Relaxed structures from a DFT study of an O vacancy holding one H in amorphous In-Ga-Zn oxide (In:Ga:Zn = 1:1:2)

They can include metastable forms and reference structures, such as a clean host or a free molecule. Learned potentials proposed many of the starting structures, and made any amorphous part.

A periodic cell (Ga18HIn18O89Zn36, charge +1), relaxed in r2SCAN:
162
Lattice="12.7258 0 0 0 12.7258 0 0 0 12.7258" pbc="T T T"
In 3.471 2.168 0.107
Zn 6.352 10.04 0.128
O 7.186 11.761 0.08
O 4.345 4.012 0.207
Zn 10.722 7.168 0.278
Ga 0.665 8.784 0.331
O 12.428 1.042 0.383
O 9.904 2.437 0.411
O 9.988 12.205 0.381
Zn 0.723 5.525 0.56
O 7.409 8.215 0.746
O 12.391 10.328 0.74
O 2.368 8.35 0.921
Ga 8.306 3.14 1.048
O 12.56 7.29 1.019
In 0.962 12.156 1.036
O 7.012 1.811 1.148
Zn 3.494 9.934 1.128
O 2.196 1.192 1.406
O 12.234 4.284 1.36
Zn 8.465 11.609 1.548
O 2.527 5.585 1.583
Zn 10.726 0.944 1.67
O 9.528 9.81 1.74
Zn 0.379 2.492 1.765
O 5.651 5.657 1.829
O 5.34 9.725 1.904
Ga 4.116 4.626 2.072
Ga 8.747 8.193 2.114
O 10.153 6.902 2.177
In 5.836 7.667 2.322
O 2.384 11.002 2.317
Zn 10.647 4.914 2.407
O 4.337 2.751 2.602
O 8.902 4.021 2.568
Zn 2.469 7.255 2.648
In 11.184 10.746 2.579
O 4.974 12.674 2.676
Zn 3.119 0.087 2.81
Zn 5.972 1.563 2.825
Zn 12.013 7.43 2.893
O 11.609 1.99 3.026
O 12.717 12.13 2.959
O 9.925 12.358 3.074
Ga 5.679 11.065 3.17
O 7.452 11.462 3.24
O 1.397 2.815 3.53
O 7.586 7.862 3.49
O 4.123 7.53 3.569
O 11.992 9.168 3.655
O 0.961 6.824 3.894
Ga 3.206 2.904 4.043
O 3.37 4.771 3.98
Ga 7.958 3.828 4.113
In 1.161 10.772 4.149
Zn 0.238 1.066 4.215
O 7.138 2.161 4.215
In 0.985 4.747 4.189
O 11.523 4.826 4.203
Ga 8.827 11.752 4.388
O 2.07 0.032 4.53
Zn 10.861 2.902 4.518
O 5.077 10.503 4.762
O 6.956 5.107 4.903
O 2.011 9.193 5.124
Zn 4.416 5.998 5.155
In 4.058 8.798 5.317
O 9.18 3.186 5.443
In 7.658 7.041 5.44
O 9.429 10.294 5.361
In 11.197 9.137 5.619
O 3.269 2.283 5.742
Zn 10.924 5.845 5.696
Ga 1.325 7.54 5.672
O 12.424 10.843 5.691
O 9.769 7.364 5.8
O 8.722 0.086 5.934
Ga 7.964 1.773 5.917
O 11.979 1.875 5.868
O 5.672 7.541 5.853
Ga 2.956 0.482 6.08
O 1.185 4.56 6.226
O 2.935 7.068 6.39
O 12.359 7.427 6.4
Zn 5.625 11.108 6.508
O 4.651 0 6.594
Zn 6.298 4.103 6.567
O 4.602 4.903 6.795
Zn 10.656 1.036 6.938
O 6.564 2.214 7
Zn 12.64 3.327 7.062
In 2.883 3.746 7.281
O 11.017 4.627 7.328
O 4.39 9.701 7.298
In 9.043 11.036 7.295
Zn 0.22 11.611 7.338
O 1.888 12.669 7.462
O 7.816 4.714 7.637
O 7.713 7.46 7.626
Zn 6.072 8.556 7.597
O 7.057 10.38 7.58
Zn 9.5 7.915 7.811
H 10.202 9.427 7.788
O 11.059 12.112 7.835
Ga 5.375 1.098 7.876
O 9.214 1.971 7.878
Ga 9.398 3.839 7.957
Zn 12.034 6.263 8.072
Zn 3.752 6.415 8.055
O 4.04 2.173 8.518
O 1.213 2.867 8.461
In 2.888 10.32 8.472
O 0.854 10.282 8.634
In 6.895 5.963 9.012
O 5.269 7.275 8.962
O 6.355 0.122 9.06
O 3.198 4.875 9.133
Zn 8.088 0.986 9.18
O 0.734 6.069 9.176
O 10.601 7.131 9.249
In 2.275 1.115 9.267
O 8.837 11.8 9.297
Zn 6.943 11.023 9.519
Ga 10.648 12.101 9.64
O 3.398 11.958 9.735
O 9.384 4.153 9.816
O 2.95 8.696 9.879
Zn 4.363 3.548 9.991
In 1.368 4.304 10.171
Zn 1.535 7.406 10.248
O 0.625 0.252 10.267
O 6.076 4.39 10.344
Ga 9.735 5.864 10.427
Zn 11.285 8.615 10.378
O 10.714 0.97 10.516
O 8.054 6.608 10.629
O 11.316 10.671 10.568
In 0.735 10.856 10.616
In 4.842 8.5 10.673
O 6.749 9.504 10.722
Zn 7.811 3.474 10.794
O 2.775 2.591 10.894
O 7.719 1.512 11.131
O 12.57 3.237 11.214
O 0.383 8.746 11.211
Ga 12.371 1.429 11.269
Ga 3.786 11.773 11.503
Zn 8.086 8.289 11.573
O 1.678 5.891 11.652
Zn 9.418 0.906 11.937
O 10.738 5.633 11.902
O 10.01 8.611 11.889
O 4.497 10.184 12.094
O 4.709 0.561 12.156
O 4.907 7.048 12.156
O 2.064 11.356 12.168
Ga 6.553 0.698 12.432
Zn 11.149 3.821 12.398
In 5.989 5.276 12.425
O 7.824 4.369 12.536
Zn 10.515 10.442 12.466
Zn 3.157 6.552 12.665

A periodic cell (Ga18HIn18O89Zn36, charge +1), relaxed in HSE06:
162
Lattice="12.7258 0 0 0 12.7258 0 0 0 12.7258" pbc="T T T"
In 3.456 2.148 0.07
Zn 6.336 10.048 0.127
O 7.176 11.766 0.095
O 4.343 3.965 0.241
Zn 10.729 7.173 0.269
Ga 0.671 8.798 0.326
O 12.44 1.037 0.385
O 9.899 2.446 0.405
O 9.98 12.211 0.377
Zn 0.729 5.538 0.571
O 12.398 10.337 0.745
O 7.409 8.224 0.753
O 2.364 8.354 0.929
Ga 8.303 3.141 1.046
O 12.563 7.308 1.01
In 0.971 12.163 1.045
O 7.009 1.815 1.143
Zn 3.498 9.93 1.143
O 2.211 1.197 1.395
O 12.226 4.293 1.351
Zn 8.473 11.598 1.549
O 2.533 5.588 1.58
Zn 10.728 0.94 1.663
O 9.542 9.807 1.741
Zn 0.361 2.506 1.771
O 5.62 5.667 1.822
O 5.342 9.72 1.914
Ga 4.104 4.615 2.084
Ga 8.75 8.197 2.11
O 10.152 6.908 2.164
In 5.845 7.663 2.328
O 2.383 11.017 2.311
Zn 10.638 4.922 2.407
O 8.898 4.016 2.565
In 11.194 10.741 2.575
O 4.341 2.767 2.66
Zn 2.476 7.245 2.663
O 4.987 12.667 2.702
Zn 3.132 0.092 2.803
Zn 5.963 1.574 2.821
Zn 12.012 7.445 2.88
O 11.607 1.98 3.027
O 12.723 12.117 2.963
O 9.937 12.34 3.072
Ga 5.695 11.06 3.177
O 7.467 11.443 3.248
O 1.387 2.831 3.535
O 7.591 7.85 3.482
O 4.137 7.531 3.566
O 11.971 9.17 3.658
O 0.949 6.809 3.89
O 3.333 4.789 3.983
Ga 3.187 2.927 4.065
Ga 7.969 3.819 4.115
Zn 0.238 1.07 4.216
O 7.144 2.162 4.207
In 0.966 4.747 4.211
O 11.514 4.824 4.204
In 1.175 10.788 4.151
Ga 8.84 11.749 4.386
O 2.077 0.037 4.531
Zn 10.869 2.899 4.524
O 5.103 10.485 4.764
O 6.997 5.104 4.918
O 2.032 9.172 5.036
Zn 4.386 6.008 5.162
In 4.066 8.799 5.305
O 9.178 3.164 5.439
In 7.657 7.043 5.429
O 9.457 10.309 5.371
Ga 1.326 7.556 5.645
In 11.206 9.14 5.616
Zn 10.906 5.836 5.701
O 12.474 10.801 5.71
O 3.248 2.296 5.753
O 9.772 7.371 5.787
O 5.674 7.544 5.84
O 8.719 0.084 5.929
Ga 7.953 1.766 5.901
O 11.97 1.874 5.876
Ga 2.941 0.5 6.088
O 1.178 4.553 6.232
O 2.926 7.087 6.384
O 12.37 7.441 6.393
Zn 5.598 11.107 6.517
O 4.628 0.002 6.599
Zn 6.297 4.107 6.567
O 4.588 4.896 6.785
Zn 10.635 1.03 6.936
O 6.556 2.203 6.978
Zn 12.636 3.32 7.073
In 2.871 3.75 7.286
O 11.002 4.632 7.332
O 4.372 9.693 7.291
In 9.034 11.031 7.29
Zn 0.235 11.611 7.35
O 1.848 0.016 7.457
O 7.716 7.432 7.6
Zn 6.08 8.545 7.577
O 7.056 10.374 7.573
O 7.794 4.684 7.68
Zn 9.499 7.901 7.797
H 10.195 9.44 7.786
O 11.063 12.108 7.831
Ga 5.371 1.099 7.866
O 9.213 1.972 7.894
Ga 9.391 3.834 7.974
Zn 3.77 6.415 8.045
Zn 12.051 6.275 8.059
O 4.039 2.169 8.516
O 1.215 2.881 8.472
In 2.913 10.264 8.524
O 0.892 10.299 8.654
O 6.349 0.116 9.042
In 6.906 5.968 9.022
O 5.291 7.274 8.957
O 3.187 4.878 9.118
Zn 8.076 0.979 9.181
O 0.711 6.057 9.204
O 10.615 7.144 9.237
In 2.271 1.123 9.257
O 8.84 11.796 9.279
Zn 6.949 11.014 9.506
Ga 10.645 12.101 9.627
O 3.384 11.938 9.735
O 9.389 4.162 9.824
O 2.98 8.641 9.883
Zn 4.361 3.558 9.965
In 1.367 4.305 10.17
O 0.644 0.266 10.28
Zn 1.525 7.392 10.271
O 6.068 4.402 10.356
Ga 9.755 5.876 10.41
Zn 11.288 8.63 10.376
O 10.726 0.956 10.519
O 8.082 6.625 10.599
O 11.324 10.686 10.562
In 0.729 10.882 10.619
In 4.863 8.473 10.682
O 6.738 9.501 10.729
Zn 7.809 3.493 10.805
O 2.778 2.593 10.88
O 7.712 1.515 11.131
O 12.581 3.231 11.216
O 0.393 8.768 11.211
Ga 12.375 1.428 11.274
Ga 3.777 11.762 11.501
Zn 8.087 8.282 11.582
O 1.689 5.879 11.656
Zn 9.422 0.92 11.931
O 10.733 5.641 11.895
O 10.016 8.622 11.884
O 4.706 0.55 12.148
O 4.907 7.016 12.136
O 4.483 10.173 12.09
O 2.052 11.367 12.166
Ga 6.552 0.699 12.435
Zn 11.156 3.831 12.385
In 5.953 5.24 12.439
Zn 10.527 10.451 12.466
O 7.795 4.371 12.551
Zn 3.151 6.574 12.682

A periodic cell (Ga18In18O90Zn36), relaxed in r2SCAN:
162
Lattice="12.7258 0 0 0 12.7258 0 0 0 12.7258" pbc="T T T"
In 3.494 2.166 0.136
Zn 6.374 10.028 0.133
O 7.199 11.751 0.134
O 4.36 4.019 0.206
Zn 10.773 7.276 0.184
Ga 0.674 8.799 0.291
O 12.456 1.051 0.4
O 9.922 2.439 0.445
O 9.999 12.218 0.398
Zn 0.717 5.542 0.568
O 7.418 8.226 0.725
O 12.4 10.323 0.788
O 2.376 8.355 0.903
O 12.57 7.32 1.022
Ga 8.324 3.141 1.071
Zn 3.506 9.932 1.143
In 0.966 12.143 1.062
O 7.033 1.807 1.171
O 2.223 1.167 1.418
O 12.261 4.292 1.396
O 2.537 5.59 1.57
Zn 8.501 11.596 1.585
Zn 10.743 0.906 1.688
O 9.57 9.792 1.705
Zn 0.385 2.487 1.777
O 5.666 5.665 1.83
O 5.354 9.729 1.916
Ga 4.127 4.638 2.067
O 10.174 6.928 2.118
Ga 8.759 8.187 2.09
In 5.84 7.674 2.325
O 2.398 10.987 2.344
Zn 10.647 4.971 2.39
O 4.346 2.75 2.588
O 8.913 4.045 2.578
Zn 2.466 7.263 2.633
In 11.198 10.692 2.656
O 5 12.668 2.695
Zn 3.142 0.069 2.822
Zn 5.982 1.566 2.838
Zn 12.004 7.479 2.901
O 11.622 1.967 3.03
O 0 12.115 2.98
O 9.938 12.312 3.105
Ga 5.707 11.059 3.188
O 7.482 11.427 3.282
O 1.417 2.81 3.525
O 7.6 7.857 3.468
O 4.116 7.547 3.555
O 11.973 9.148 3.788
O 0.971 6.815 3.881
Ga 3.222 2.91 4.039
O 3.4 4.776 3.969
Ga 7.973 3.828 4.124
Zn 0.241 1.042 4.232
O 7.152 2.161 4.22
In 0.98 4.74 4.167
O 11.528 4.823 4.192
In 1.172 10.769 4.185
Ga 8.852 11.723 4.448
O 2.095 0.033 4.54
Zn 10.875 2.912 4.502
O 5.082 10.506 4.775
O 6.961 5.097 4.916
O 2.009 9.173 5.147
Zn 4.429 5.996 5.167
In 4.058 8.798 5.318
O 9.198 3.18 5.436
In 7.669 7.039 5.425
O 9.455 10.275 5.409
O 3.32 2.284 5.734
Zn 10.958 5.831 5.71
Ga 1.33 7.505 5.669
O 12.465 10.909 5.719
O 9.752 7.293 5.806
O 5.678 7.547 5.822
Ga 7.983 1.771 5.926
O 11.992 1.878 5.852
In 11.249 9.174 5.853
O 8.775 0.101 5.96
Ga 2.989 0.487 6.083
O 1.218 4.519 6.199
O 2.948 7.049 6.386
O 12.38 7.355 6.411
Zn 5.671 11.092 6.519
Zn 6.323 4.103 6.584
O 4.675 12.704 6.605
O 4.624 4.904 6.809
Zn 10.621 1.041 6.875
O 6.566 2.204 6.988
Zn 12.662 3.308 7.062
In 2.908 3.74 7.283
O 11.043 4.584 7.348
O 4.407 9.697 7.304
In 9.139 10.957 7.385
Zn 0.237 11.676 7.372
O 1.921 12.713 7.474
O 7.659 7.406 7.621
Zn 6.073 8.546 7.6
O 7.096 10.367 7.6
O 7.832 4.681 7.686
Zn 9.479 7.7 7.82
Ga 5.391 1.089 7.878
O 9.21 1.977 7.886
O 11.113 12.216 7.868
Ga 9.425 3.831 8.01
O 10.455 9.372 7.966
Zn 12.036 6.223 8.125
Zn 3.723 6.416 8.078
O 4.059 2.17 8.52
O 1.235 2.883 8.475
In 2.914 10.332 8.487
O 0.885 10.326 8.638
In 6.873 5.944 9.027
O 5.252 7.27 8.975
O 6.362 0.126 9.075
O 3.238 4.853 9.15
O 0.844 6.088 9.1
Zn 8.095 0.991 9.182
In 2.297 1.127 9.284
O 10.593 6.975 9.282
O 8.866 11.842 9.336
Zn 6.971 11.031 9.518
Ga 10.678 12.208 9.65
O 3.423 11.969 9.754
O 9.398 4.108 9.872
O 2.949 8.711 9.89
Zn 4.382 3.521 10.014
Zn 11.053 8.878 9.97
In 1.4 4.332 10.173
Zn 1.458 7.465 10.249
O 0.651 0.28 10.29
O 6.084 4.37 10.36
O 10.737 1.067 10.544
Ga 9.718 5.825 10.492
O 11.34 10.804 10.611
In 0.745 10.869 10.627
O 8.023 6.577 10.664
In 4.843 8.509 10.677
O 6.752 9.511 10.719
Zn 7.809 3.447 10.815
O 2.801 2.586 10.916
O 7.729 1.491 11.154
O 0.348 8.798 11.192
Ga 12.408 1.466 11.293
O 12.617 3.277 11.257
Zn 8.107 8.299 11.543
Ga 3.799 11.776 11.524
O 1.648 5.926 11.649
O 10.031 8.664 11.742
Zn 9.441 0.919 11.957
O 10.682 5.618 11.998
O 4.512 10.186 12.11
O 4.731 0.558 12.181
O 4.907 7.051 12.157
O 2.077 11.363 12.188
Zn 11.168 3.819 12.439
In 6.006 5.29 12.424
Ga 6.577 0.684 12.463
Zn 10.554 10.446 12.468
O 7.819 4.35 12.552
Zn 3.147 6.57 12.648

A periodic cell (Ga18HIn18O89Zn36, net moment 1 μB), relaxed in r2SCAN:
162
Lattice="12.7258 0 0 0 12.7258 0 0 0 12.7258" pbc="T T T"
In 3.527 2.105 0.056
Zn 10.667 7.285 0.149
Zn 6.421 9.859 0.128
O 4.346 3.978 0.168
Ga 0.597 8.821 0.224
O 7.196 11.653 0.154
O 12.498 1.024 0.365
O 9.922 2.475 0.426
O 9.951 12.256 0.486
Zn 0.726 5.578 0.552
O 7.407 7.963 0.704
O 12.358 10.373 0.694
O 2.248 8.425 0.789
O 12.49 7.326 0.939
Ga 8.288 3.147 0.995
In 1.051 12.103 1.011
O 7.046 1.765 1.112
O 12.262 4.289 1.347
O 2.284 1.126 1.376
O 2.544 5.454 1.499
Zn 3.608 9.632 1.505
Zn 10.772 0.886 1.695
Zn 0.413 2.476 1.737
O 9.521 9.789 1.686
Zn 8.453 11.597 1.668
O 5.651 5.818 1.907
Ga 4.221 4.628 2.019
Ga 8.744 8.145 2.027
O 5.627 9.7 1.975
O 10.166 6.897 2.101
Zn 10.648 4.94 2.342
Zn 2.36 7.188 2.333
O 2.438 10.976 2.347
O 8.883 4.067 2.491
O 4.409 2.779 2.603
In 11.218 10.687 2.588
O 5.022 12.656 2.649
Zn 3.17 0.063 2.826
Zn 5.986 1.556 2.771
In 5.774 7.702 2.83
Zn 11.981 7.476 2.853
O 0.049 12.085 2.901
O 11.663 1.933 3.002
O 3.742 8.184 3.157
Ga 5.761 11.081 3.191
O 10.008 12.241 3.234
O 1.454 2.827 3.447
O 7.511 11.521 3.404
O 7.744 7.931 3.521
O 0.964 6.804 3.774
O 11.936 9.146 3.773
O 3.448 4.835 3.941
Ga 3.237 2.963 4.007
O 7.167 2.126 4.139
Ga 8.027 3.778 4.062
In 0.952 4.737 4.054
Zn 0.21 0.931 4.223
O 11.498 4.784 4.157
In 1.221 10.752 4.155
O 2.119 0.042 4.543
Zn 10.919 2.867 4.484
Ga 8.917 11.634 4.562
O 4.998 10.489 4.714
O 7.039 5.035 4.872
O 5.564 7.383 5.036
In 3.942 8.752 5.227
Zn 4.418 5.827 5.294
O 1.883 9.187 5.336
O 9.224 3.08 5.367
In 7.678 6.978 5.388
Ga 1.33 7.399 5.604
O 9.382 10.218 5.646
O 12.449 11.083 5.607
O 3.323 2.348 5.711
Zn 10.926 5.824 5.664
Ga 7.971 1.707 5.794
O 12.005 1.807 5.84
In 11.321 9.22 5.824
O 9.718 7.269 5.912
O 8.787 0.084 6.021
Ga 2.991 0.558 6.081
O 1.253 4.531 6.09
O 12.377 7.216 6.281
O 2.961 6.98 6.373
Zn 5.551 11.098 6.414
O 4.687 0.044 6.581
Zn 6.48 4.109 6.57
Zn 10.589 0.959 6.817
Zn 12.652 3.348 6.939
O 4.782 4.87 6.914
O 6.672 2.224 6.959
In 2.947 3.863 7.235
O 4.383 9.574 7.183
O 11.067 4.558 7.309
Zn 0.265 11.684 7.306
O 7.433 7.465 7.436
O 1.949 0.025 7.498
O 7.999 4.844 7.58
H 11.171 9.184 7.612
In 8.963 10.896 7.59
O 6.879 10.548 7.695
Ga 5.425 1.187 7.819
Zn 9.327 7.767 7.816
Zn 6.062 8.713 7.832
O 9.335 1.987 7.948
O 11.015 12.084 7.853
Ga 9.47 3.845 8.034
Zn 11.952 6.282 8.047
Zn 3.45 6.691 8.337
O 1.206 2.97 8.375
O 4.014 2.162 8.458
In 2.908 10.09 8.464
O 0.927 10.4 8.627
In 6.732 5.891 8.916
O 6.459 0.273 9.03
O 5.234 7.34 8.991
O 9.229 9.372 9.029
O 3.171 4.909 9.136
O 0.739 6.106 9.062
Zn 8.146 1.124 9.183
In 2.192 1.288 9.189
O 10.5 6.967 9.219
Zn 6.143 11.154 9.495
Ga 10.558 12.278 9.614
O 2.882 8.314 9.651
O 4.114 11.255 9.772
O 6.129 4.147 9.912
O 9.33 4.1 9.893
Zn 4.355 3.554 9.958
In 1.287 4.341 10.073
Zn 10.959 8.863 10.054
O 0.623 0.333 10.177
Ga 9.608 5.837 10.444
Zn 1.286 7.383 10.356
O 10.715 1.09 10.557
O 7.906 6.656 10.6
In 0.601 10.932 10.588
O 11.219 10.895 10.611
Zn 8.226 8.651 10.66
O 6.534 9.594 10.673
Zn 7.658 3.459 10.802
In 4.676 8.446 10.784
O 2.786 2.582 10.854
O 0.221 8.832 11.103
O 7.741 1.46 11.163
O 12.569 3.273 11.199
Ga 12.406 1.466 11.285
O 1.642 5.818 11.601
Ga 3.872 11.548 11.596
O 9.922 8.697 11.763
O 4.888 6.782 11.941
Zn 9.442 0.944 11.996
O 10.58 5.639 11.952
O 2.06 11.466 11.983
O 4.741 0.437 12.109
Zn 3.414 5.644 12.314
O 4.437 9.961 12.331
Ga 6.59 0.588 12.443
Zn 11.141 3.86 12.383
O 7.731 4.384 12.515
Zn 10.435 10.469 12.483
In 6.671 6.113 12.704

A periodic cell (Ga18HIn18O89Zn36, net moment 1 μB), relaxed in HSE06:
162
Lattice="12.7258 0 0 0 12.7258 0 0 0 12.7258" pbc="T T T"
In 3.512 2.086 0.021
In 6.668 6.116 0.02
Zn 10.673 7.284 0.139
Zn 6.412 9.868 0.133
O 4.324 3.944 0.194
Ga 0.607 8.829 0.229
O 7.191 11.659 0.161
O 12.512 1.025 0.377
O 9.912 2.481 0.421
O 9.952 12.255 0.474
Zn 0.737 5.586 0.562
O 7.42 7.952 0.705
O 12.367 10.376 0.702
O 2.242 8.431 0.816
O 12.493 7.336 0.934
Ga 8.283 3.148 0.996
In 1.06 12.109 1.019
O 7.041 1.771 1.105
O 12.245 4.298 1.328
O 2.308 1.114 1.36
O 2.555 5.467 1.496
Zn 3.61 9.628 1.519
Zn 10.776 0.877 1.688
O 9.533 9.778 1.687
Zn 8.467 11.579 1.661
Zn 0.384 2.498 1.753
O 5.627 5.829 1.915
Ga 4.211 4.618 2.028
Ga 8.744 8.143 2.032
O 5.63 9.693 1.985
O 10.166 6.901 2.089
Zn 10.638 4.946 2.339
Zn 2.369 7.187 2.35
O 2.439 10.984 2.351
O 8.876 4.064 2.491
O 4.414 2.796 2.648
In 11.224 10.672 2.584
O 5.033 12.648 2.692
Zn 3.179 0.065 2.819
Zn 5.973 1.565 2.763
Zn 11.98 7.482 2.845
In 5.772 7.701 2.848
O 0.049 12.065 2.896
O 11.656 1.918 3.011
O 3.754 8.182 3.168
Ga 5.779 11.071 3.2
O 10.021 12.217 3.229
O 1.449 2.871 3.426
O 7.529 11.5 3.4
O 7.739 7.911 3.517
O 0.959 6.799 3.778
O 11.91 9.14 3.777
O 3.424 4.852 3.943
Ga 3.217 2.987 4.015
O 7.169 2.132 4.122
Ga 8.025 3.778 4.061
In 0.942 4.747 4.082
Zn 0.168 0.895 4.237
O 11.496 4.788 4.153
In 1.237 10.768 4.152
O 2.11 0.051 4.539
Zn 10.921 2.874 4.49
Ga 8.925 11.636 4.558
O 5.042 10.458 4.723
O 7.054 5.035 4.88
O 5.564 7.381 5.039
In 3.95 8.755 5.226
Zn 4.398 5.838 5.296
O 1.899 9.193 5.295
O 9.213 3.07 5.359
In 7.677 6.971 5.384
Ga 1.328 7.425 5.59
O 12.475 11.073 5.603
O 3.296 2.358 5.708
Zn 10.926 5.827 5.668
O 9.397 10.24 5.659
Ga 7.953 1.708 5.772
O 11.983 1.805 5.847
In 11.324 9.237 5.818
O 9.711 7.268 5.895
O 8.777 0.094 6.004
Ga 2.964 0.577 6.08
O 1.24 4.518 6.098
O 12.385 7.225 6.279
O 2.951 7.002 6.368
Zn 5.527 11.105 6.426
O 4.648 0.04 6.587
Zn 6.46 4.112 6.575
Zn 10.556 0.965 6.825
O 6.646 2.214 6.927
Zn 12.635 3.341 6.95
O 4.748 4.859 6.9
In 2.925 3.857 7.232
O 4.379 9.563 7.183
O 11.051 4.562 7.309
Zn 0.277 11.682 7.307
O 7.44 7.458 7.42
O 1.9 0.096 7.485
O 7.978 4.833 7.59
H 11.191 9.2 7.602
In 8.954 10.896 7.588
O 6.877 10.552 7.694
Ga 5.407 1.187 7.804
Zn 9.331 7.771 7.797
Zn 6.076 8.708 7.815
O 11.015 12.09 7.851
O 9.32 1.996 7.963
Ga 9.456 3.849 8.037
Zn 11.963 6.287 8.04
Zn 3.492 6.669 8.322
O 3.997 2.158 8.444
O 1.191 2.985 8.389
In 2.938 10.035 8.501
O 0.982 10.42 8.636
In 6.758 5.899 8.931
O 6.437 0.278 9.015
O 5.26 7.336 8.989
O 9.234 9.385 9.01
O 3.152 4.903 9.119
O 0.704 6.098 9.107
Zn 8.124 1.121 9.185
In 2.168 1.308 9.181
O 10.505 6.98 9.204
Zn 6.137 11.154 9.49
Ga 10.606 12.277 9.611
O 2.916 8.281 9.671
O 4.114 11.228 9.785
Zn 4.354 3.556 9.916
O 9.321 4.117 9.889
O 6.128 4.157 9.899
Zn 10.958 8.869 10.04
In 1.281 4.344 10.078
O 0.638 0.331 10.198
Ga 9.621 5.85 10.427
Zn 1.309 7.369 10.377
O 10.73 1.073 10.568
O 7.928 6.666 10.579
Zn 8.237 8.657 10.647
In 0.627 10.929 10.588
O 11.254 10.89 10.596
O 6.537 9.589 10.677
O 2.788 2.573 10.839
Zn 7.648 3.482 10.813
In 4.709 8.422 10.791
O 0.262 8.844 11.111
O 7.731 1.464 11.163
O 12.578 3.261 11.197
Ga 12.414 1.46 11.299
O 1.659 5.796 11.607
Ga 3.873 11.53 11.604
O 9.938 8.708 11.752
O 10.573 5.643 11.938
O 4.911 6.753 11.925
Zn 9.439 0.953 11.99
O 2.063 11.463 11.993
O 4.741 0.422 12.109
Zn 3.429 5.628 12.328
O 4.438 9.941 12.329
Ga 6.588 0.59 12.445
Zn 11.142 3.866 12.364
O 7.708 4.392 12.533
Zn 10.462 10.473 12.475

A periodic cell (Ga18HIn18O89Zn36, charge -1), relaxed in r2SCAN:
162
Lattice="12.7258 0 0 0 12.7258 0 0 0 12.7258" pbc="T T T"
In 3.548 2.309 0.09
In 6.484 5.948 0.167
Zn 10.765 7.192 0.241
O 12.495 1.147 0.305
O 4.409 4.176 0.316
O 9.924 2.474 0.377
O 12.358 10.546 0.398
Ga 0.624 8.93 0.509
O 9.974 12.252 0.471
Zn 0.756 5.56 0.645
O 7.595 7.739 0.624
O 2.361 8.409 0.689
In 1.089 12.262 0.895
Ga 8.343 3.171 1.029
O 12.563 7.29 0.994
O 7.04 1.857 1.154
O 12.233 4.261 1.338
Zn 3.621 9.742 1.299
O 2.306 1.289 1.361
Zn 8.485 11.525 1.513
Zn 10.842 0.948 1.567
O 2.541 5.605 1.65
O 9.55 9.755 1.714
O 5.656 9.74 1.824
Zn 0.411 2.466 1.898
Ga 8.772 8.079 2.048
O 5.572 5.934 2.09
O 2.561 11.123 2.087
Ga 4.163 4.713 2.206
O 10.221 6.886 2.159
Zn 10.713 4.951 2.419
Zn 2.315 7.386 2.427
In 11.375 10.637 2.442
O 8.929 4.058 2.548
O 5.16 12.671 2.551
Zn 3.289 0.149 2.669
O 4.443 2.831 2.701
O 0.29 9.335 2.661
O 0.1 12.175 2.699
Zn 6.035 1.601 2.85
Zn 12.068 7.629 2.949
In 5.706 7.844 2.943
O 11.56 1.898 3.05
Ga 5.837 11.098 3.136
O 3.705 8.4 3.238
O 7.615 11.554 3.224
O 1.479 3.032 3.413
O 10.281 12.164 3.398
O 7.722 7.896 3.536
O 0.999 6.917 3.949
In 1.358 10.808 3.931
Ga 3.197 2.925 4.057
Ga 8.073 3.725 4.118
O 3.429 4.836 4.082
O 7.255 2.06 4.226
O 11.571 4.799 4.225
In 1.05 4.858 4.218
Zn 12.027 0.353 4.307
O 2.582 12.492 4.426
Ga 8.938 11.614 4.47
Zn 10.994 2.918 4.559
O 5.36 10.336 4.707
O 6.985 4.95 4.867
In 10.735 8.683 5.016
O 5.484 7.4 5.116
In 3.905 8.877 5.312
O 12.508 11.442 5.278
Zn 4.283 5.901 5.444
In 7.545 6.877 5.422
O 9.255 3.115 5.459
O 1.853 9.395 5.46
O 9.242 10.113 5.501
O 3.267 2.257 5.737
Ga 1.218 7.648 5.738
Zn 10.982 5.725 5.786
Ga 8.04 1.693 5.939
O 11.904 1.806 5.93
O 9.602 7.073 5.949
Ga 3.064 0.42 6.016
O 8.768 12.719 5.995
O 1.241 4.499 6.239
O 2.871 7.107 6.449
O 12.273 7.304 6.43
Zn 5.699 11.091 6.436
Zn 6.411 4.012 6.559
O 4.779 12.721 6.584
Zn 10.605 0.964 6.99
O 6.641 2.151 7.025
Zn 12.686 3.242 7.034
O 4.763 4.84 6.955
Zn 0.215 11.502 7.109
O 4.383 9.703 7.234
In 2.957 3.757 7.292
O 11.078 4.541 7.417
In 9.048 10.9 7.417
O 2.015 12.518 7.399
O 7.409 7.466 7.471
O 7.924 4.808 7.577
O 6.992 10.443 7.725
Zn 9.28 7.751 7.827
O 11.045 11.999 7.795
Ga 5.406 1.084 7.912
O 9.216 1.96 7.924
Zn 6.012 8.722 7.859
Ga 9.419 3.827 8.009
Zn 12.018 6.274 8.132
H 9.812 9.309 8.146
In 2.818 10.399 8.349
O 1.263 2.822 8.437
Zn 3.307 6.758 8.397
O 4.021 2.137 8.483
O 0.79 10.317 8.57
In 6.673 5.882 8.915
O 5.177 7.345 8.995
O 3.165 4.924 9.13
O 6.327 0.207 9.209
Zn 8.078 1.048 9.233
In 2.281 1.054 9.196
O 0.775 6.143 9.19
O 10.504 7.062 9.237
O 8.811 11.866 9.339
Zn 6.922 11.127 9.633
Ga 10.643 12.122 9.592
O 2.879 8.512 9.653
O 3.505 11.943 9.653
O 9.329 4.096 9.866
Zn 4.34 3.545 9.95
O 6.082 4.217 10.03
O 0.562 0.264 10.134
In 1.337 4.289 10.104
Zn 11.24 8.575 10.331
Ga 9.618 5.825 10.422
O 10.702 0.947 10.53
O 7.933 6.607 10.515
Zn 1.425 7.383 10.509
O 11.224 10.647 10.48
In 0.621 10.831 10.594
In 4.688 8.501 10.74
Zn 7.668 3.528 10.817
O 6.7 9.527 10.779
O 2.796 2.623 10.885
O 12.487 3.271 11.06
Ga 12.382 1.464 11.189
O 7.728 1.567 11.181
O 0.296 8.755 11.247
Zn 8.1 8.31 11.469
Ga 3.785 11.827 11.457
O 1.686 5.745 11.676
O 9.984 8.63 11.847
Zn 9.414 0.934 11.947
O 10.634 5.644 11.896
O 2.037 11.518 11.956
O 4.897 6.944 12.053
O 4.422 10.199 12.062
O 4.722 0.606 12.15
Ga 6.56 0.75 12.448
Zn 11.192 3.859 12.376
Zn 10.491 10.489 12.376
Zn 3.398 5.855 12.493
O 7.764 4.42 12.565
Zn 6.275 10.181 12.719
O 7.253 11.808 12.724
